Relaxed structures: Fm-3m CaF2(111) on R-3 MgPdF6(0001)

7 cells of CaF2(111) on 4 of MgPdF6(0001), with [12-3] along [1-210]; the film is strained by −4.3% and −4.3% in the plane and +4.7% along its normal. The learned potential PET-MAD placed the film on the substrate, for up to three pairs of terminations. DFT then relaxed up to 6 Å on each side of the interface, with the rest of the substrate held and the rest of the film rigid, and the same atoms of each slab alone.

The interface (42 Ca, 180 F, 16 Mg and 16 Pd atoms), relaxed in r2SCAN+rVV10:
254
Lattice="-9.718 0 0 4.859 -8.416 0 0 0 50.4" pbc="T T F"
F -1.444 -5.635 7.04
F -4.259 -4.332 7.011
F -3.874 -1.427 7.04
F -6.688 -0.124 7.011
F -4.111 -6.977 7.075
F 0.881 -6.87 7.067
F 3.22 -5.705 7.086
F 0.851 -4.22 7.123
F -6.54 -2.769 7.075
F -1.549 -2.662 7.067
F 0.79 -1.497 7.086
F -1.579 -0.012 7.123
Mg -2.387 -6.982 7.999
Mg -4.817 -2.774 7.999
Pd -4.995 -5.688 8.142
Pd 0.128 -5.561 8.146
Pd -7.424 -1.48 8.142
Pd -2.302 -1.353 8.146
F -3.264 -8.402 9.22
F -0.806 -7.052 9.204
F -3.267 -5.647 9.213
F -5.694 -4.194 9.22
F -3.236 -2.844 9.204
F -5.697 -1.438 9.213
F 1.633 -5.569 9.334
F -0.815 -4.3 9.329
F -0.796 -1.361 9.334
F -3.245 -0.092 9.329
F -5.659 -7.003 9.36
F -8.089 -2.795 9.36
Mg 0.036 -8.408 10.466
Mg -2.394 -4.2 10.466
Mg 2.404 -4.216 10.505
Mg -0.026 -0.008 10.505
F -1.609 -8.336 11.603
F 3.25 -8.336 11.603
F -3.986 -7.062 11.603
F 0.873 -7.062 11.603
F -1.694 -5.641 11.603
F 3.165 -5.641 11.603
F -4.039 -4.128 11.603
F 0.82 -4.128 11.603
F -6.415 -2.854 11.603
F -1.556 -2.854 11.603
F -4.123 -1.433 11.603
F 0.736 -1.433 11.603
Pd -2.429 -7.013 12.719
Pd 2.429 -7.013 12.719
Pd -4.859 -2.805 12.719
Pd 0 -2.805 12.719
F -3.165 -8.385 13.834
F 1.694 -8.385 13.834
F -0.874 -6.965 13.834
F 3.986 -6.965 13.834
F -3.25 -5.69 13.834
F 1.609 -5.69 13.834
F -5.595 -4.177 13.834
F -0.736 -4.177 13.834
F -3.303 -2.756 13.834
F 1.556 -2.756 13.834
F -5.679 -1.482 13.834
F -0.82 -1.482 13.834
Mg -4.859 -5.611 14.972
Mg 0 -5.611 14.972
Mg -7.288 -1.403 14.972
Mg -2.429 -1.403 14.972
F -4.123 -7.044 16.11
F 0.736 -7.044 16.11
F -6.468 -5.531 16.11
F -1.609 -5.531 16.11
F -3.986 -4.257 16.11
F 0.874 -4.257 16.11
F -6.553 -2.836 16.11
F -1.694 -2.836 16.11
F -8.898 -1.323 16.11
F -4.039 -1.323 16.11
F -6.415 -0.049 16.11
F -1.556 -0.049 16.11
Pd -2.429 -4.208 17.226
Pd 2.429 -4.208 17.226
Pd -4.859 0 17.226
Pd 0 0 17.226
F -3.3 -8.409 18.319
F 1.558 -8.383 18.326
F -0.826 -7.1 18.348
F 4.04 -7.078 18.311
F 1.666 -5.573 18.32
F -5.734 -4.149 18.345
F 1.625 -2.877 18.336
F -5.606 -1.364 18.331
F -3.149 -5.578 18.352
F -0.892 -4.132 18.377
F -3.252 -2.905 18.367
F -0.726 -1.37 18.356
Mg 2.43 -7.011 19.441
Mg -2.456 -7.081 19.495
Mg -4.905 -2.762 19.521
Mg 0.057 -2.782 19.505
F -4.097 -6.958 20.515
F 0.822 -6.956 20.575
F 3.203 -5.628 20.564
F -3.935 -1.422 20.613
F -6.598 -0.081 20.632
F -1.654 -0.01 20.58
F -1.613 -5.588 20.662
F -4.064 -4.181 20.701
F 0.775 -4.229 20.664
F -6.493 -2.744 20.672
F -1.598 -2.769 20.782
F 0.822 -1.489 20.759
Pd -4.986 -5.686 21.703
Pd 0.07 -5.647 21.739
Pd -7.309 -1.431 21.844
Pd -2.396 -1.274 21.792
Mg -2.486 -4.224 21.904
F 4.008 -7.032 22.724
F 1.637 -8.321 22.797
F -0.794 -7.015 22.751
F -3.416 -5.643 22.813
F -5.673 -1.419 22.847
F 1.544 -5.573 22.876
F -5.718 -4.438 22.875
F -0.812 -4.395 22.89
F -3.082 -2.68 22.927
F -0.933 -1.206 22.961
F -8.124 -0.136 22.967
F -7.992 -2.675 23.093
Mg -0.015 -8.392 23.888
F 0.492 -6.8 25.034
F -0.269 -2.794 24.977
F -6.495 -0.184 25.011
F -3.86 -1.196 25.1
F 3.949 -7.482 25.229
Ca -9.114 -0.717 25.159
F -6.243 -3.893 25.306
F -2.826 -5.116 25.366
Ca 1.309 -4.3 25.491
Ca -4.95 -5.557 26.049
Ca -2.111 -3.139 26.129
Ca 2.05 -7.919 26.298
Ca -1.496 -6.709 26.259
Ca -5.731 -1.953 26.264
F -7.926 -2.188 26.496
F -3.574 -7.378 26.699
F -0.562 -4.743 26.828
F 2.521 -5.812 26.859
F -1.437 -1.149 26.873
F -4.205 -3.447 26.968
F -0.091 -8.336 27.145
F -4.936 -5.569 28.404
F -1.541 -6.679 28.533
F -2.123 -3.159 28.484
F -5.745 -1.963 28.545
F 2.039 -7.913 28.567
F 1.32 -4.242 28.616
F -9.097 -0.736 28.666
Ca 2.677 -5.873 29.349
Ca -0.097 -8.335 29.428
Ca -3.594 -7.16 29.383
Ca -0.746 -4.711 29.379
Ca -4.242 -3.542 29.359
Ca -1.442 -1.122 29.361
Ca -7.772 -2.308 29.458
F 4.053 -7.488 30.243
F 0.603 -6.334 30.224
F -2.881 -5.125 30.223
F -3.561 -1.539 30.191
F -6.292 -3.934 30.252
F -0.135 -2.73 30.296
F -7.01 -0.29 30.271
F -0.094 -8.327 31.806
F -3.565 -7.125 31.806
F 2.682 -5.923 31.806
F -0.789 -4.72 31.806
F -4.259 -3.518 31.806
F -7.73 -2.316 31.806
F -1.483 -1.114 31.806
Ca 4.071 -7.526 32.661
Ca 0.6 -6.323 32.661
Ca -2.871 -5.121 32.661
Ca -6.341 -3.919 32.661
Ca -0.094 -2.716 32.661
Ca -3.565 -1.514 32.661
Ca -7.036 -0.312 32.661
F 1.988 -7.925 33.515
F -1.482 -6.723 33.515
F -4.953 -5.52 33.515
F 1.294 -4.318 33.515
F -2.176 -3.116 33.515
F -5.647 -1.913 33.515
F -9.118 -0.711 33.515
F 4.071 -7.526 35.088
F 0.6 -6.324 35.088
F -2.871 -5.121 35.088
F -6.342 -3.919 35.088
F -0.094 -2.717 35.088
F -3.565 -1.514 35.088
F -7.036 -0.312 35.088
Ca 1.988 -7.926 35.942
Ca -1.482 -6.724 35.942
Ca -4.953 -5.522 35.942
Ca 1.294 -4.319 35.942
Ca -2.177 -3.117 35.942
Ca -5.647 -1.915 35.942
Ca -9.118 -0.713 35.942
F -0.094 -8.326 36.796
F -3.565 -7.123 36.796
F 2.682 -5.921 36.796
F -0.788 -4.719 36.796
F -4.259 -3.517 36.796
F -7.73 -2.314 36.796
F -1.482 -1.112 36.796
F 1.987 -7.924 38.369
F -1.484 -6.722 38.369
F -4.955 -5.52 38.369
F 1.292 -4.317 38.369
F -2.178 -3.115 38.369
F -5.649 -1.913 38.369
F -9.12 -0.711 38.369
Ca -0.099 -8.326 39.231
Ca -3.57 -7.124 39.231
Ca 2.677 -5.922 39.231
Ca -0.794 -4.719 39.231
Ca -4.264 -3.517 39.231
Ca -7.735 -2.315 39.231
Ca -1.488 -1.112 39.231
F 4.069 -7.523 40.083
F 0.599 -6.321 40.083
F -2.872 -5.118 40.083
F -6.343 -3.916 40.083
F -0.096 -2.714 40.083
F -3.566 -1.511 40.083
F -7.037 -0.309 40.083
F -0.091 -8.327 41.633
F -3.561 -7.125 41.633
F 2.686 -5.923 41.633
F -0.785 -4.72 41.633
F -4.255 -3.518 41.633
F -7.726 -2.316 41.633
F -1.479 -1.114 41.633
Ca 4.073 -7.524 42.5
Ca 0.603 -6.322 42.5
Ca -2.868 -5.119 42.5
Ca -6.339 -3.917 42.5
Ca -0.092 -2.715 42.5
Ca -3.562 -1.512 42.5
Ca -7.033 -0.31 42.5
F 1.993 -7.928 43.395
F -1.478 -6.725 43.395
F -4.949 -5.523 43.395
F 1.299 -4.321 43.395
F -2.172 -3.118 43.395
F -5.643 -1.916 43.395
F -9.114 -0.714 43.395

The strained slab of Fm-3m CaF2(111) alone (42 Ca and 84 F atoms), relaxed in r2SCAN+rVV10:
126
Lattice="-9.718 0 0 4.859 -8.416 0 0 0 32" pbc="T T F"
F 4.056 -7.522 6.93
F 0.585 -6.32 6.931
F -2.886 -5.117 6.931
F -6.357 -3.915 6.931
F -0.11 -2.713 6.93
F -3.58 -1.51 6.931
F -7.051 -0.308 6.93
Ca 1.973 -7.923 7.815
Ca -1.498 -6.721 7.815
Ca -4.969 -5.519 7.814
Ca 1.278 -4.316 7.815
Ca -2.192 -3.114 7.814
Ca -5.663 -1.911 7.815
Ca -9.133 -0.709 7.815
F -0.11 -8.324 8.673
F -3.58 -7.122 8.673
F 2.667 -5.918 8.673
F -0.804 -4.717 8.673
F -4.274 -3.514 8.673
F -7.745 -2.312 8.673
F -1.498 -1.11 8.673
F 1.97 -7.922 10.222
F -1.5 -6.72 10.222
F -4.971 -5.518 10.223
F 1.277 -4.315 10.222
F -2.194 -3.113 10.222
F -5.665 -1.911 10.223
F -9.136 -0.709 10.223
Ca -0.112 -8.323 11.082
Ca -3.583 -7.121 11.082
Ca 2.664 -5.918 11.081
Ca -0.806 -4.716 11.081
Ca -4.277 -3.514 11.081
Ca -7.748 -2.311 11.082
Ca -1.501 -1.109 11.082
F 4.053 -7.521 11.936
F 0.582 -6.319 11.936
F -2.889 -5.117 11.936
F -6.359 -3.915 11.936
F -0.112 -2.712 11.936
F -3.583 -1.51 11.936
F -7.054 -0.308 11.936
F -0.115 -8.322 13.502
F -3.586 -7.12 13.502
F 2.661 -5.918 13.502
F -0.809 -4.715 13.502
F -4.28 -3.513 13.502
F -7.751 -2.311 13.502
F -1.503 -1.108 13.502
Ca 4.05 -7.52 14.357
Ca 0.579 -6.318 14.357
Ca -2.891 -5.116 14.357
Ca -6.362 -3.913 14.357
Ca -0.115 -2.711 14.357
Ca -3.586 -1.509 14.357
Ca -7.056 -0.307 14.357
F 1.968 -7.92 15.211
F -1.503 -6.717 15.211
F -4.974 -5.515 15.211
F 1.274 -4.313 15.211
F -2.197 -3.111 15.211
F -5.668 -1.908 15.211
F -9.139 -0.706 15.211
F 4.05 -7.521 16.784
F 0.579 -6.318 16.784
F -2.892 -5.116 16.784
F -6.362 -3.914 16.784
F -0.115 -2.711 16.784
F -3.586 -1.509 16.784
F -7.056 -0.307 16.784
Ca 1.968 -7.921 17.639
Ca -1.503 -6.719 17.639
Ca -4.974 -5.516 17.639
Ca 1.273 -4.314 17.639
Ca -2.197 -3.112 17.639
Ca -5.668 -1.91 17.639
Ca -9.139 -0.707 17.639
F -0.115 -8.32 18.493
F -3.585 -7.118 18.493
F 2.662 -5.916 18.493
F -0.809 -4.714 18.493
F -4.28 -3.511 18.493
F -7.75 -2.309 18.493
F -1.503 -1.107 18.493
F 1.966 -7.919 20.065
F -1.505 -6.717 20.065
F -4.975 -5.514 20.065
F 1.272 -4.312 20.065
F -2.199 -3.11 20.065
F -5.67 -1.908 20.065
F -9.14 -0.705 20.065
Ca -0.12 -8.321 20.927
Ca -3.591 -7.119 20.927
Ca 2.656 -5.916 20.927
Ca -0.814 -4.714 20.927
Ca -4.285 -3.512 20.927
Ca -7.756 -2.31 20.927
Ca -1.508 -1.107 20.927
F 4.049 -7.518 21.779
F 0.578 -6.315 21.779
F -2.893 -5.113 21.779
F -6.363 -3.911 21.779
F -0.116 -2.708 21.779
F -3.587 -1.506 21.779
F -7.058 -0.304 21.779
F -0.111 -8.322 23.329
F -3.582 -7.12 23.329
F 2.665 -5.918 23.329
F -0.805 -4.715 23.329
F -4.276 -3.513 23.329
F -7.747 -2.311 23.329
F -1.5 -1.108 23.329
Ca 4.053 -7.519 24.197
Ca 0.582 -6.316 24.197
Ca -2.889 -5.114 24.197
Ca -6.36 -3.912 24.197
Ca -0.112 -2.709 24.197
Ca -3.583 -1.507 24.197
Ca -7.054 -0.305 24.197
F 1.972 -7.922 25.092
F -1.499 -6.72 25.092
F -4.969 -5.518 25.092
F 1.278 -4.316 25.092
F -2.193 -3.113 25.092
F -5.663 -1.911 25.092
F -9.134 -0.709 25.092
